Relaxed surfaces of Ti8ON4 (R-3m)

Miller indices refer to the conventional cell with roughly a = 6.0 Å, c = 14.6 Å. A slab's termination, or an adsorbate's site, needn't be the most stable one. Unless it was free, the lattice is the bulk crystal's, which may come from another functional.

A (0001) slab (8 N, 2 O and 16 Ti atoms), relaxed in RPBE with the first 13 atoms held:
26
Lattice="6.0634 0 0 -3.0317 5.2511 0 0 0 23.1172" pbc="T T F"
O 0 0 6.249
Ti 1.465 0.846 7.321
Ti 4.599 0.846 7.321
Ti 3.032 3.56 7.321
Ti 0 3.501 7.456
N 0 1.75 8.521
N 3.032 1.75 8.521
N -1.516 4.376 8.521
N 1.516 4.376 8.521
Ti 0 0 9.664
Ti -1.513 2.627 9.675
Ti 1.513 2.627 9.675
Ti 0 5.248 9.675
O 0 3.501 10.95
Ti 0 1.763 12.212
Ti 3.032 1.75 12.216
Ti -1.505 4.37 12.212
Ti 1.505 4.37 12.212
N 0 0 13.384
N -1.509 2.629 13.393
N 1.509 2.629 13.393
N 0 5.243 13.393
Ti 1.511 0.872 14.488
Ti 4.552 0.872 14.488
Ti 0 3.501 14.514
Ti 3.032 3.506 14.488

A (0001) slab (8 N, 2 O and 16 Ti atoms), relaxed in RPBE with the first 13 atoms held:
26
Lattice="6.0634 0 0 -3.0317 5.2511 0 0 0 23.1172" pbc="T T F"
Ti 1.513 0.874 6.127
Ti 4.55 0.874 6.127
Ti 0 3.501 6.107
Ti 3.032 3.504 6.127
N 0 0 7.226
N -1.508 2.63 7.226
N 1.508 2.63 7.226
N 0 5.242 7.226
Ti 0 1.754 8.406
Ti 3.032 1.75 8.396
Ti -1.513 4.374 8.406
Ti 1.513 4.374 8.406
O 0 3.501 9.675
Ti 0 0 10.929
Ti 3.032 0.015 10.941
Ti 1.529 2.618 10.941
Ti 4.535 2.618 10.941
N 0 1.748 12.098
N 3.032 1.75 12.135
N -1.518 4.377 12.098
N 1.518 4.377 12.098
Ti 0 3.501 13.155
Ti 1.462 0.844 13.299
Ti 4.601 0.844 13.299
Ti 3.032 3.562 13.299
O 0 0 14.372

A (0001) slab with H added as an adsorbate (1 H, 8 N, 2 O and 16 Ti atoms), relaxed in RPBE with the first 13 atoms held:
27
Lattice="6.0634 0 0 -3.0317 5.2511 0 0 0 23.1172" pbc="T T F"
O 0 0 6.249
Ti 1.465 0.846 7.321
Ti 4.599 0.846 7.321
Ti 3.032 3.56 7.321
Ti 0 3.501 7.456
N 0 1.75 8.521
N 3.032 1.75 8.521
N -1.516 4.376 8.521
N 1.516 4.376 8.521
Ti 0 0 9.664
Ti -1.513 2.627 9.675
Ti 1.513 2.627 9.675
Ti 0 5.248 9.675
O 0 3.501 10.952
Ti 0 1.757 12.212
Ti 3.032 1.75 12.204
Ti -1.51 4.372 12.213
Ti 1.51 4.372 12.213
N 0 0 13.377
N -1.509 2.63 13.392
N 1.509 2.63 13.392
N 0 5.242 13.392
Ti 1.518 0.876 14.489
Ti 4.546 0.876 14.489
Ti 0 3.5 14.515
Ti 3.032 3.498 14.489
H 3.032 1.749 15.488

A (0001) slab with H added as an adsorbate (1 H, 8 N, 2 O and 16 Ti atoms), relaxed in RPBE with the first 13 atoms held:
27
Lattice="6.0634 0 0 -3.0317 5.2511 0 0 0 23.1172" pbc="T T F"
Ti 1.513 0.874 6.127
Ti 4.55 0.874 6.127
Ti 0 3.501 6.107
Ti 3.032 3.504 6.127
N 0 0 7.226
N -1.508 2.63 7.226
N 1.508 2.63 7.226
N 0 5.242 7.226
Ti 0 1.754 8.406
Ti 3.032 1.75 8.396
Ti -1.513 4.374 8.406
Ti 1.513 4.374 8.406
O 0 3.501 9.675
Ti 3.033 0.008 10.949
Ti 1.524 2.622 10.949
Ti 4.534 2.617 10.935
Ti 3.029 5.249 10.93
N -0.006 1.748 12.104
N 3.031 1.749 12.127
N -1.52 4.37 12.104
N 1.513 4.373 12.096
Ti -0.01 3.494 13.173
Ti 1.45 0.836 13.293
Ti 4.584 0.839 13.286
Ti 3.02 3.549 13.286
H -1.493 2.638 14.234
O 0.031 0.017 14.37
